Relaxed structures: P4/nmm HfSiS(001) on P63/mmc LiNbO2(0001)

6 cells of HfSiS(001) on 10 of LiNbO2(0001), with [1-20] along [4-510]; the film is strained by +0.9% and −2.9% in the plane and +1.1% along its normal. The learned potential PET-MAD placed the film on the substrate, for up to three pairs of terminations. DFT then relaxed up to 6 Å on each side of the interface, with the rest of the substrate held and the rest of the film rigid, and the same atoms of each slab alone.

The interface (24 Hf, 40 Li, 40 Nb, 80 O, 24 S and 24 Si atoms), relaxed in r2SCAN+rVV10:
232
Lattice="-1.4481 -7.5244 0 8.6884 -5.0163 0 0 0 50.4" pbc="T T F"
Li 5.837 -10.01 6.955
Li -1.404 -7.502 6.955
Li 4.388 -7.502 6.955
Li 2.94 -4.994 6.955
Li 1.492 -2.486 6.955
O 5.822 -11.689 7.788
O 4.374 -9.181 7.788
O 2.926 -6.673 7.788
O 1.478 -4.165 7.788
O 0.03 -1.656 7.788
O 7.221 -9.209 7.862
O -0.019 -6.701 7.862
O 5.773 -6.701 7.862
O 4.325 -4.193 7.862
O 2.877 -1.685 7.862
Nb 2.886 -8.367 9.113
Nb 1.438 -5.859 9.113
Nb 7.23 -5.859 9.113
Nb -0.01 -3.351 9.113
Nb 5.782 -3.351 9.113
Nb 7.253 -10.864 9.175
Nb 0.013 -8.356 9.175
Nb 5.805 -8.356 9.175
Nb 4.357 -5.847 9.175
Nb 2.909 -3.339 9.175
O 1.465 -9.188 10.486
O 4.333 -9.203 10.451
O 7.257 -9.188 10.486
O 0.017 -6.68 10.486
O 2.885 -6.695 10.451
O 5.809 -6.68 10.486
O 1.437 -4.187 10.451
O 4.361 -4.172 10.486
O 7.229 -4.187 10.451
O -0.012 -1.679 10.451
Li 2.909 -10.027 11.719
Li 5.793 -10.038 11.726
Li 1.461 -7.519 11.719
Li 4.345 -7.53 11.726
Li 7.253 -7.519 11.719
Li 0.013 -5.011 11.719
Li 2.896 -5.022 11.726
Li 5.805 -5.011 11.719
Li 1.448 -2.514 11.726
Li 0 -0.006 11.726
O 7.24 -10.869 12.99
O 2.896 -8.361 12.99
O 5.792 -8.36 12.99
O 1.448 -5.852 12.99
O 4.344 -5.852 12.99
O 7.24 -5.852 12.99
O 0 -3.344 12.99
O 2.896 -3.344 12.99
O 5.792 -3.344 12.99
O 1.448 -0.836 12.99
Nb 4.344 -9.197 14.313
Nb 7.24 -9.196 14.313
Nb 0 -6.688 14.313
Nb 2.896 -6.688 14.313
Nb 5.792 -6.688 14.313
Nb 1.448 -4.18 14.313
Nb 4.344 -4.18 14.313
Nb 7.24 -4.18 14.313
Nb 0 -1.672 14.313
Nb 2.896 -1.672 14.313
O 7.24 -10.869 15.637
O 2.896 -8.361 15.637
O 5.792 -8.36 15.637
O 1.448 -5.852 15.637
O 4.344 -5.852 15.637
O 7.24 -5.852 15.637
O 0 -3.344 15.637
O 2.896 -3.344 15.637
O 5.792 -3.344 15.637
O 1.448 -0.836 15.637
Li 5.792 -10.033 16.905
Li 1.448 -7.524 16.905
Li 4.344 -7.524 16.905
Li 7.24 -7.524 16.905
Li 0 -5.016 16.905
Li 2.896 -5.016 16.905
Li 5.792 -5.016 16.905
Li 1.448 -2.508 16.905
Li 4.344 -2.508 16.905
Li 0 0 16.905
O 4.344 -9.197 18.173
O 7.24 -9.196 18.173
O 0 -6.688 18.173
O 2.896 -6.688 18.173
O 5.792 -6.688 18.173
O 1.448 -4.18 18.173
O 4.344 -4.18 18.173
O 7.24 -4.18 18.173
O 0 -1.672 18.173
O 2.896 -1.672 18.173
Nb 7.24 -10.869 19.496
Nb 2.896 -8.361 19.496
Nb 5.792 -8.36 19.496
Nb 1.448 -5.852 19.496
Nb 4.344 -5.852 19.496
Nb 7.24 -5.852 19.496
Nb 0 -3.344 19.496
Nb 2.896 -3.344 19.496
Nb 5.792 -3.344 19.496
Nb 1.448 -0.836 19.496
O 4.344 -9.197 20.82
O 7.24 -9.196 20.82
O 0 -6.688 20.82
O 2.896 -6.688 20.82
O 5.792 -6.688 20.82
O 1.448 -4.18 20.82
O 4.344 -4.18 20.82
O 7.24 -4.18 20.82
O 0 -1.672 20.82
O 2.896 -1.672 20.82
Li 2.906 -10.026 22.085
Li 5.788 -10.039 22.092
Li 1.458 -7.521 22.083
Li 4.34 -7.529 22.088
Li 7.25 -7.519 22.093
Li 0.009 -5.012 22.088
Li 2.887 -5.018 22.089
Li 5.801 -5.01 22.09
Li 8.679 -5.022 22.095
Li 1.437 -2.511 22.094
O 7.231 -10.876 23.345
O 5.789 -8.365 23.342
O 4.339 -5.855 23.339
O 2.883 -3.35 23.344
O 1.433 -0.846 23.347
O 4.357 -10.865 23.364
O 2.908 -8.357 23.353
O 1.457 -5.843 23.357
O 7.253 -5.846 23.376
O 0.01 -3.334 23.373
Nb -0.004 -6.691 24.642
Nb 4.336 -4.179 24.646
Nb 2.891 -1.673 24.643
Nb 5.802 -11.696 24.708
Nb 4.356 -9.189 24.691
Nb 7.236 -9.197 24.651
Nb 2.908 -6.681 24.683
Nb 5.786 -6.689 24.651
Nb 1.457 -4.171 24.703
Nb 0.009 -1.663 24.717
O 7.283 -10.851 25.915
O 0.045 -8.336 25.926
O 5.826 -8.345 25.912
O 4.367 -5.837 25.917
O 2.929 -3.322 25.927
O 2.869 -8.384 25.96
O 1.417 -5.886 25.969
O 7.189 -5.868 26.006
O -0.044 -3.374 25.999
O 5.75 -3.358 25.983
Li 1.475 -7.552 27.008
Li -0.003 -5.052 27.028
Li 5.694 -5.007 27.029
Li 7.201 -7.502 27.068
Li 4.293 -2.531 27.06
S 6.549 -10.921 29.21
S 2.188 -8.435 29.206
S 5.607 -7.559 29.194
S 1.206 -5.094 29.218
S 4.629 -4.222 29.189
S 0.244 -1.748 29.203
Hf 4.403 -9.67 30.279
Hf 7.743 -8.839 30.303
Hf -0.004 -7.172 30.29
Hf 3.411 -6.328 30.266
Hf 6.806 -5.489 30.294
Hf 2.411 -2.989 30.271
Si 6.059 -9.255 32.403
Si 3.888 -8 32.379
Si 7.265 -7.165 32.398
Si 1.717 -6.75 32.387
Si 5.092 -5.91 32.39
Si -0.456 -5.497 32.397
Si 8.473 -5.077 32.406
Si 2.921 -4.659 32.377
Si 6.3 -3.82 32.39
Si 0.75 -3.406 32.4
Si 4.128 -2.567 32.383
Si 1.957 -1.316 32.387
Hf 6.542 -10.928 34.55
Hf 2.198 -8.42 34.55
Hf 5.577 -7.584 34.55
Hf 1.232 -5.076 34.55
Hf 4.611 -4.24 34.55
Hf 0.267 -1.732 34.55
S 4.37 -9.674 35.463
S 7.749 -8.838 35.463
S 0.026 -7.166 35.463
S 3.405 -6.33 35.463
S 6.783 -5.494 35.463
S 2.439 -2.986 35.463
S 6.542 -10.929 37.423
S 2.197 -8.421 37.423
S 5.576 -7.585 37.423
S 1.232 -5.077 37.423
S 4.611 -4.241 37.423
S 0.267 -1.732 37.423
Hf 4.369 -9.675 38.336
Hf 7.748 -8.839 38.336
Hf 0.025 -7.167 38.336
Hf 3.404 -6.331 38.336
Hf 6.783 -5.495 38.336
Hf 2.438 -2.987 38.336
Si 6.054 -9.253 40.466
Si 3.883 -8.002 40.465
Si 7.261 -7.166 40.465
Si 1.71 -6.744 40.466
Si 5.089 -5.909 40.466
Si -0.462 -5.494 40.465
Si 8.468 -5.072 40.466
Si 2.917 -4.658 40.465
Si 6.296 -3.822 40.465
Si 0.745 -3.4 40.466
Si 4.124 -2.564 40.466
Si 1.952 -1.314 40.465
Hf 6.538 -10.924 42.584
Hf 2.193 -8.416 42.584
Hf 5.572 -7.58 42.584
Hf 1.228 -5.072 42.584
Hf 4.607 -4.236 42.584
Hf 0.263 -1.728 42.584
S 4.364 -9.67 43.578
S 7.743 -8.834 43.578
S 0.02 -7.162 43.578
S 3.399 -6.326 43.578
S 6.778 -5.49 43.578
S 2.433 -2.982 43.578

The strained slab of P4/nmm HfSiS(001) alone (24 Hf, 24 S and 24 Si atoms), relaxed in r2SCAN+rVV10:
72
Lattice="-1.4481 -7.5244 0 8.6884 -5.0163 0 0 0 28" pbc="T T F"
S 6.549 -10.933 6.794
S 2.204 -8.425 6.794
S 5.583 -7.589 6.794
S 1.239 -5.081 6.794
S 4.618 -4.245 6.794
S 0.274 -1.737 6.794
Hf 4.377 -9.679 7.823
Hf 7.755 -8.843 7.823
Hf 0.032 -7.171 7.823
Hf 3.411 -6.335 7.823
Hf 6.79 -5.499 7.823
Hf 2.446 -2.991 7.823
Si 6.066 -9.261 9.957
Si 3.894 -8.007 9.953
Si 7.273 -7.171 9.953
Si 1.722 -6.753 9.957
Si 5.101 -5.917 9.957
Si -0.45 -5.499 9.953
Si 8.479 -5.081 9.957
Si 2.928 -4.663 9.953
Si 6.307 -3.827 9.953
Si 0.756 -3.409 9.957
Si 4.135 -2.573 9.957
Si 1.963 -1.319 9.953
Hf 6.549 -10.933 12.113
Hf 2.204 -8.425 12.113
Hf 5.583 -7.589 12.113
Hf 1.239 -5.081 12.113
Hf 4.618 -4.245 12.113
Hf 0.274 -1.737 12.113
S 4.377 -9.679 13.025
S 7.756 -8.843 13.025
S 0.032 -7.171 13.025
S 3.411 -6.335 13.025
S 6.79 -5.499 13.025
S 2.446 -2.991 13.025
S 6.548 -10.934 14.986
S 2.204 -8.426 14.986
S 5.583 -7.59 14.986
S 1.239 -5.082 14.986
S 4.617 -4.246 14.986
S 0.273 -1.737 14.986
Hf 4.376 -9.68 15.899
Hf 7.755 -8.844 15.899
Hf 0.032 -7.172 15.899
Hf 3.41 -6.336 15.899
Hf 6.789 -5.5 15.899
Hf 2.445 -2.992 15.899
Si 6.061 -9.258 18.029
Si 3.889 -8.007 18.028
Si 7.268 -7.171 18.028
Si 1.717 -6.749 18.029
Si 5.096 -5.913 18.029
Si -0.455 -5.499 18.028
Si 8.475 -5.077 18.029
Si 2.924 -4.663 18.028
Si 6.303 -3.827 18.028
Si 0.751 -3.405 18.029
Si 4.13 -2.569 18.029
Si 1.959 -1.319 18.028
Hf 6.544 -10.929 20.146
Hf 2.2 -8.421 20.146
Hf 5.579 -7.585 20.146
Hf 1.235 -5.077 20.146
Hf 4.614 -4.241 20.146
Hf 0.269 -1.733 20.146
S 4.371 -9.675 21.141
S 7.75 -8.839 21.141
S 0.027 -7.167 21.141
S 3.406 -6.331 21.141
S 6.784 -5.495 21.141
S 2.44 -2.987 21.141
